Relaxed structures: Fm-3m Al(100) on Pm-3n Nb3Te(100)

17 cells of Al(100) on 5 of Nb3Te(100), with [053] along [012]; the film is strained by +1.3% and +1.3% in the plane and −1.2% along its normal. The learned potential PET-MAD placed the film on the substrate, for up to three pairs of terminations. DFT then relaxed up to 6 Å on each side of the interface, with the rest of the substrate held and the rest of the film rigid, and the same atoms of each slab alone.

The interface (Al102Nb75Te25), relaxed in r2SCAN+rVV10:
202
Lattice="5.2535 10.5071 0 -10.5071 5.2535 0 0 0 38.4" pbc="T T F"
Te -2.624 2.62 7.532
Te -7.878 7.873 7.532
Te -2.624 7.873 7.532
Te 2.629 7.873 7.532
Te -2.624 13.127 7.532
Nb -9.257 5.246 7.909
Nb -4.004 5.246 7.909
Nb 1.25 5.246 7.909
Nb -6.505 5.251 7.911
Nb -1.252 5.251 7.911
Nb -6.505 10.504 7.911
Nb -4.004 10.499 7.909
Nb -1.252 10.504 7.911
Nb 1.25 10.499 7.909
Nb 4.002 10.504 7.911
Nb 0.003 2.622 8.904
Nb -5.25 7.875 8.904
Nb 0.003 7.875 8.904
Nb -5.25 13.129 8.904
Nb 0.003 13.129 8.904
Nb -2.626 1.316 10.291
Nb -2.627 3.936 10.289
Nb -7.88 6.57 10.291
Nb -2.626 6.57 10.291
Nb 2.627 6.57 10.291
Nb -7.88 9.189 10.289
Nb -2.626 9.189 10.289
Nb 2.627 9.189 10.289
Nb -2.626 11.824 10.291
Nb -2.627 14.443 10.289
Te -10.506 5.253 10.418
Te -5.252 5.253 10.418
Te 0.001 5.253 10.418
Te -5.252 10.507 10.418
Te 0.001 10.507 10.418
Nb 0 2.625 11.601
Nb -5.254 7.879 11.601
Nb 0 7.879 11.601
Nb -5.254 13.132 11.601
Nb 0 13.132 11.601
Te -2.627 2.627 12.948
Nb -9.194 5.253 12.948
Nb -6.567 5.253 12.948
Nb -3.94 5.253 12.948
Nb -1.313 5.253 12.948
Nb 1.313 5.253 12.948
Te -7.88 7.88 12.948
Te -2.627 7.88 12.948
Te 2.627 7.88 12.948
Nb -6.567 10.507 12.948
Nb -3.94 10.507 12.948
Nb -1.313 10.507 12.948
Nb 1.313 10.507 12.948
Nb 3.94 10.507 12.948
Te -2.627 13.134 12.948
Nb 0.003 2.631 14.278
Nb -5.254 7.891 14.289
Nb -0.001 7.88 14.293
Nb -5.256 13.124 14.29
Nb -0.007 13.128 14.277
Nb -7.877 3.94 15.545
Nb -2.619 3.954 15.5
Nb -7.893 6.567 15.545
Nb -2.638 6.573 15.534
Nb 2.62 6.56 15.536
Nb -7.876 9.193 15.544
Nb -2.628 9.201 15.535
Nb 2.631 9.187 15.536
Nb -2.639 11.821 15.545
Nb 2.611 11.806 15.5
Te -5.265 5.257 15.578
Te 0.006 5.261 15.593
Te -5.258 10.507 15.605
Te -0.015 10.499 15.594
Te -5.252 15.758 15.58
Nb 0.014 2.632 16.955
Nb -5.264 7.88 16.983
Nb -0.006 7.88 17.015
Nb -5.257 13.135 16.984
Nb -0.03 13.128 16.953
Te -2.636 2.626 17.938
Te -2.638 7.9 18.041
Te 2.626 7.861 18.044
Te -7.879 7.889 18.059
Te -2.646 13.125 18.061
Nb -9.195 5.252 18.249
Nb -6.589 5.255 18.247
Nb -3.957 5.261 18.199
Nb -1.322 5.285 18.216
Nb 1.299 10.473 18.221
Nb 3.935 10.5 18.207
Nb 1.308 5.271 18.284
Nb -6.58 10.527 18.269
Nb -3.951 10.486 18.271
Nb -1.331 10.49 18.288
Nb 0.027 2.623 19.804
Nb -0.07 13.136 19.794
Nb -5.275 7.871 19.908
Nb -5.276 13.143 19.907
Nb -0.023 7.882 20.009
Al -2.668 3.957 20.334
Al 2.635 11.805 20.341
Al -2.682 6.507 20.458
Al -7.83 9.271 20.54
Al 2.638 9.253 20.469
Al -2.718 11.742 20.546
Al -7.856 3.94 20.576
Al -7.936 6.563 20.567
Al -0.106 5.177 20.737
Al -5.261 5.265 20.683
Al 2.61 6.617 20.676
Al -2.665 9.143 20.674
Al -5.278 10.51 20.72
Al 5.243 10.489 20.692
Al 0.07 10.585 20.749
Al -4 2.611 22.213
Al -1.311 2.666 22.227
Al 1.211 3.106 22.567
Al -1.256 7.206 22.59
Al -4.088 7.345 22.627
Al -6.643 7.874 22.574
Al 4.032 8.407 22.641
Al 1.187 8.561 22.598
Al -1.253 12.634 22.585
Al -3.913 13.13 22.581
Al -2.582 4.903 22.819
Al 2.496 10.873 22.824
Al -7.931 5.263 22.977
Al 1.1 5.915 22.989
Al -1.193 9.845 22.985
Al -3.869 10.291 22.984
Al -6.738 10.701 22.977
Al -0.1 0.51 23.226
Al -5.252 4.745 23.22
Al 2.709 7.246 24.84
Al -2.809 8.511 24.845
Al -1.292 2.311 24.93
Al -4.072 2.938 24.924
Al 2.111 4.409 24.949
Al -0.742 5.078 24.852
Al -0.05 7.882 24.945
Al -5.573 9.084 24.891
Al 0.638 10.683 24.852
Al -2.219 11.348 24.948
Al -5.04 11.926 24.886
Al -6.879 3.546 24.966
Al -6.266 6.423 24.962
Al -8.99 6.96 24.973
Al -4.346 14.585 24.961
Al -3.509 5.801 25.056
Al 3.402 9.955 25.057
Al -0.208 0.617 26.897
Al 0.41 3.398 26.897
Al -2.371 4.016 26.897
Al -5.153 4.634 26.897
Al -7.934 5.252 26.897
Al 1.028 6.179 26.897
Al -1.753 6.797 26.897
Al -4.535 7.415 26.897
Al -7.316 8.033 26.897
Al 1.646 8.96 26.897
Al -1.135 9.578 26.897
Al -3.916 10.196 26.897
Al -6.698 10.815 26.897
Al 2.264 11.742 26.897
Al -0.517 12.36 26.897
Al -3.299 12.978 26.897
Al -6.08 13.596 26.897
Al -1.291 2.316 28.89
Al -4.072 2.934 28.89
Al -6.853 3.552 28.89
Al 2.109 4.479 28.89
Al -0.673 5.097 28.89
Al -3.454 5.715 28.89
Al -6.235 6.333 28.89
Al -9.017 6.951 28.89
Al 2.727 7.26 28.89
Al -0.055 7.878 28.89
Al -2.836 8.496 28.89
Al -5.617 9.114 28.89
Al 3.345 10.041 28.89
Al 0.564 10.659 28.89
Al -2.218 11.278 28.89
Al -4.999 11.896 28.89
Al -4.381 14.677 28.89
Al -0.21 0.614 30.9
Al 0.408 3.395 30.9
Al -2.373 4.013 30.9
Al -5.154 4.631 30.9
Al -7.935 5.249 30.9
Al 1.027 6.176 30.9
Al -1.755 6.794 30.9
Al -4.536 7.412 30.9
Al -7.317 8.03 30.9
Al 1.645 8.958 30.9
Al -1.137 9.576 30.9
Al -3.918 10.194 30.9
Al -6.699 10.812 30.9
Al 2.263 11.739 30.9
Al -0.519 12.357 30.9
Al -3.3 12.975 30.9
Al -6.081 13.593 30.9

The strained slab of Fm-3m Al(100) alone (Al102), relaxed in r2SCAN+rVV10:
102
Lattice="5.2535 10.5071 0 -10.5071 5.2535 0 0 0 23.04" pbc="T T F"
Al -1.328 2.324 6.462
Al -4.109 2.942 6.462
Al -6.89 3.56 6.462
Al 2.072 4.487 6.462
Al -0.71 5.105 6.462
Al -3.491 5.723 6.462
Al -6.272 6.342 6.462
Al -9.053 6.96 6.462
Al 2.69 7.269 6.462
Al -0.092 7.887 6.462
Al -2.873 8.505 6.462
Al -5.654 9.123 6.462
Al 3.308 10.05 6.462
Al 0.526 10.668 6.462
Al -2.255 11.286 6.462
Al -5.036 11.904 6.462
Al -4.418 14.685 6.462
Al -0.246 0.625 8.498
Al 0.372 3.406 8.499
Al -2.409 4.024 8.499
Al -5.191 4.642 8.499
Al -7.972 5.26 8.499
Al 0.99 6.187 8.499
Al -1.792 6.805 8.499
Al -4.573 7.423 8.499
Al -7.354 8.041 8.499
Al 1.608 8.969 8.499
Al -1.173 9.586 8.499
Al -3.955 10.205 8.499
Al -6.736 10.823 8.499
Al 2.226 11.75 8.499
Al -0.555 12.368 8.499
Al -3.337 12.986 8.499
Al -6.118 13.604 8.499
Al -1.328 2.325 10.523
Al -4.109 2.943 10.523
Al -6.891 3.561 10.523
Al 2.071 4.488 10.523
Al -0.71 5.106 10.523
Al -3.491 5.724 10.523
Al -6.272 6.343 10.523
Al -9.054 6.961 10.523
Al 2.689 7.27 10.523
Al -0.092 7.887 10.523
Al -2.873 8.506 10.523
Al -5.654 9.124 10.523
Al 3.308 10.051 10.523
Al 0.526 10.669 10.523
Al -2.255 11.287 10.523
Al -5.036 11.905 10.523
Al -4.418 14.686 10.523
Al -0.246 0.626 12.519
Al 0.372 3.407 12.519
Al -2.409 4.025 12.519
Al -5.191 4.643 12.519
Al -7.972 5.261 12.519
Al 0.99 6.189 12.519
Al -1.791 6.807 12.519
Al -4.573 7.425 12.519
Al -7.354 8.043 12.519
Al 1.608 8.97 12.519
Al -1.173 9.588 12.519
Al -3.955 10.206 12.519
Al -6.736 10.824 12.519
Al 2.226 11.751 12.519
Al -0.555 12.369 12.519
Al -3.337 12.987 12.519
Al -6.118 13.605 12.519
Al -1.329 2.325 14.512
Al -4.11 2.943 14.512
Al -6.891 3.561 14.512
Al 2.07 4.488 14.512
Al -0.711 5.106 14.512
Al -3.492 5.724 14.512
Al -6.273 6.343 14.512
Al -9.055 6.961 14.512
Al 2.689 7.27 14.512
Al -0.093 7.888 14.512
Al -2.874 8.506 14.512
Al -5.655 9.124 14.512
Al 3.307 10.051 14.512
Al 0.525 10.669 14.512
Al -2.256 11.287 14.512
Al -5.037 11.905 14.512
Al -4.419 14.686 14.512
Al -0.248 0.623 16.522
Al 0.37 3.405 16.522
Al -2.411 4.023 16.522
Al -5.192 4.641 16.522
Al -7.973 5.259 16.522
Al 0.988 6.186 16.522
Al -1.793 6.804 16.522
Al -4.574 7.422 16.522
Al -7.355 8.04 16.522
Al 1.607 8.967 16.522
Al -1.175 9.585 16.522
Al -3.956 10.203 16.522
Al -6.737 10.821 16.522
Al 2.225 11.748 16.522
Al -0.557 12.366 16.522
Al -3.338 12.985 16.522
Al -6.119 13.602 16.522

The interface (Al102Nb75Te25), relaxed in r2SCAN+rVV10:
202
Lattice="5.2535 10.5071 0 -10.5071 5.2535 0 0 0 38.4" pbc="T T F"
Nb -0.018 2.623 7.228
Nb -5.271 7.877 7.228
Nb -0.018 7.877 7.228
Nb -5.271 13.13 7.228
Nb -0.018 13.13 7.228
Te -5.257 5.251 8.198
Te -0.003 5.251 8.198
Te -5.257 10.505 8.198
Te -0.003 10.505 8.198
Te 5.25 10.505 8.198
Nb -2.629 1.359 8.475
Nb -2.629 3.896 8.466
Nb -7.882 6.613 8.475
Nb -2.629 6.613 8.475
Nb 2.625 6.613 8.475
Nb -7.882 9.15 8.466
Nb -2.629 9.15 8.466
Nb 2.625 9.15 8.466
Nb -2.629 11.866 8.475
Nb -2.629 14.403 8.466
Nb -5.254 2.626 9.681
Nb -0.001 2.626 9.681
Nb -5.254 7.88 9.681
Nb 0 7.88 9.681
Nb -5.254 13.133 9.681
Nb -9.204 5.253 10.969
Nb -6.558 5.255 10.968
Nb -3.95 5.253 10.969
Nb -1.304 5.255 10.968
Nb 1.303 5.253 10.969
Nb -6.558 10.508 10.968
Nb -3.95 10.507 10.969
Nb -1.304 10.508 10.968
Nb 1.303 10.507 10.969
Nb 3.949 10.508 10.968
Te -2.627 2.628 11.054
Te -7.88 7.882 11.054
Te -2.627 7.882 11.054
Te 2.627 7.882 11.054
Te -2.627 13.135 11.054
Nb -5.253 2.627 12.32
Nb 0 2.627 12.32
Nb -5.253 7.88 12.32
Nb 0 7.88 12.32
Nb -5.253 13.134 12.32
Te 0 0 13.633
Nb -2.627 1.313 13.633
Nb -7.88 3.94 13.633
Nb -2.627 3.94 13.633
Te -5.253 5.253 13.633
Te 0 5.253 13.633
Nb -7.88 6.567 13.633
Nb -2.627 6.567 13.633
Nb 2.627 6.567 13.633
Nb -7.88 9.194 13.633
Nb -2.627 9.194 13.633
Nb 2.627 9.194 13.633
Te -5.253 10.507 13.633
Te 0 10.507 13.633
Nb -2.627 11.82 13.633
Nb -5.247 2.631 15
Nb 0.014 2.632 15.02
Nb -5.273 7.876 15.02
Nb 0.013 7.874 15.022
Nb -5.266 13.13 15.01
Te -2.62 2.64 16.221
Nb -9.197 5.25 16.229
Nb 1.324 5.235 16.243
Nb -6.572 5.266 16.235
Nb -3.943 5.251 16.222
Nb -1.31 5.264 16.218
Te -2.626 7.876 16.192
Te 2.629 7.872 16.245
Nb -6.573 10.506 16.245
Nb -3.94 10.491 16.184
Nb -1.304 10.508 16.222
Nb 1.309 10.498 16.233
Nb 3.931 10.523 16.205
Te -2.629 13.142 16.195
Te -7.883 7.881 16.289
Nb -5.251 2.634 17.686
Nb -5.259 13.138 17.738
Nb -0.008 2.61 17.76
Nb -5.264 7.864 17.758
Nb 0.031 7.867 17.762
Nb -2.568 6.551 18.745
Nb -2.64 9.173 18.725
Te -5.222 10.505 18.747
Nb -2.653 11.795 18.706
Nb -2.665 1.351 18.781
Nb -7.837 3.92 18.788
Te 0.008 5.214 18.775
Te -5.238 5.263 18.796
Nb 2.655 9.226 18.793
Te -0.003 10.506 18.823
Te 5.225 10.513 18.761
Nb -2.654 3.936 18.85
Nb -7.911 6.538 18.901
Nb 2.607 6.564 18.893
Nb -7.836 9.155 19.003
Al -1.049 12.844 20.59
Al -3.913 7.837 20.79
Al -1.184 8.028 20.754
Al -6.384 13.218 20.846
Al -3.799 12.975 20.876
Al -1.583 2.677 21.032
Al 1.451 8.092 20.971
Al 1.174 2.581 21.06
Al -6.607 7.581 21.116
Al -2.884 10.373 21.135
Al -1.935 5.477 21.186
Al -4.152 3.729 21.273
Al -7.229 4.814 21.292
Al 1.576 5.368 21.275
Al -6.301 10.308 21.288
Al 2.881 10.567 21.277
Al -9.93 5.035 21.425
Al -0.185 4.261 23.06
Al 0.336 7.053 23.115
Al -4.421 11.286 23.139
Al -0.632 1.488 23.226
Al -3.383 2.043 23.212
Al -5.554 5.682 23.159
Al 3.202 6.621 23.203
Al -2.367 7.711 23.197
Al -5.024 8.493 23.154
Al -7.831 9.007 23.229
Al 1.163 9.828 23.207
Al -0.906 13.343 23.203
Al -8.359 6.301 23.26
Al 3.993 9.229 23.32
Al -1.502 10.574 23.275
Al -2.939 4.886 23.44
Al -3.654 13.96 23.351
Al 1.004 2.681 25.189
Al -1.771 3.233 25.215
Al -4.588 3.851 25.229
Al -7.295 4.533 25.212
Al -10.084 5.121 25.218
Al 1.599 5.447 25.174
Al -1.163 6.034 25.198
Al -3.953 6.697 25.206
Al -6.699 7.312 25.192
Al 2.209 8.208 25.211
Al -0.564 8.812 25.162
Al -3.314 9.483 25.169
Al -6.104 10.104 25.169
Al 2.881 10.957 25.22
Al 0.124 11.613 25.19
Al -2.659 12.218 25.218
Al -5.468 12.823 25.21
Al -0.688 1.568 27.171
Al -3.469 2.186 27.171
Al -0.07 4.349 27.171
Al -2.851 4.967 27.171
Al -5.632 5.585 27.171
Al -8.414 6.203 27.171
Al 0.548 7.13 27.171
Al -2.233 7.748 27.171
Al -5.014 8.366 27.171
Al -7.796 8.984 27.171
Al 3.948 9.293 27.171
Al 1.166 9.912 27.171
Al -1.615 10.53 27.171
Al -4.396 11.148 27.171
Al -7.178 11.766 27.171
Al -0.997 13.311 27.171
Al -3.778 13.929 27.171
Al 1.011 2.649 29.164
Al -1.77 3.267 29.164
Al -4.552 3.885 29.164
Al -7.333 4.503 29.164
Al -10.114 5.121 29.164
Al 1.629 5.43 29.164
Al -1.152 6.048 29.164
Al -3.934 6.666 29.164
Al -6.715 7.284 29.164
Al 2.247 8.211 29.164
Al -0.534 8.829 29.164
Al -3.316 9.447 29.164
Al -6.097 10.066 29.164
Al 2.865 10.993 29.164
Al 0.084 11.611 29.164
Al -2.697 12.229 29.164
Al -5.479 12.847 29.164
Al -0.689 1.565 31.174
Al -3.471 2.183 31.174
Al -0.071 4.346 31.174
Al -2.853 4.964 31.174
Al -5.634 5.582 31.174
Al -8.415 6.2 31.174
Al 0.547 7.128 31.174
Al -2.234 7.746 31.174
Al -5.016 8.364 31.174
Al -7.797 8.982 31.174
Al 3.946 9.291 31.174
Al 1.165 9.909 31.174
Al -1.616 10.527 31.174
Al -4.398 11.145 31.174
Al -7.179 11.763 31.174
Al -0.998 13.308 31.174
Al -3.78 13.926 31.174
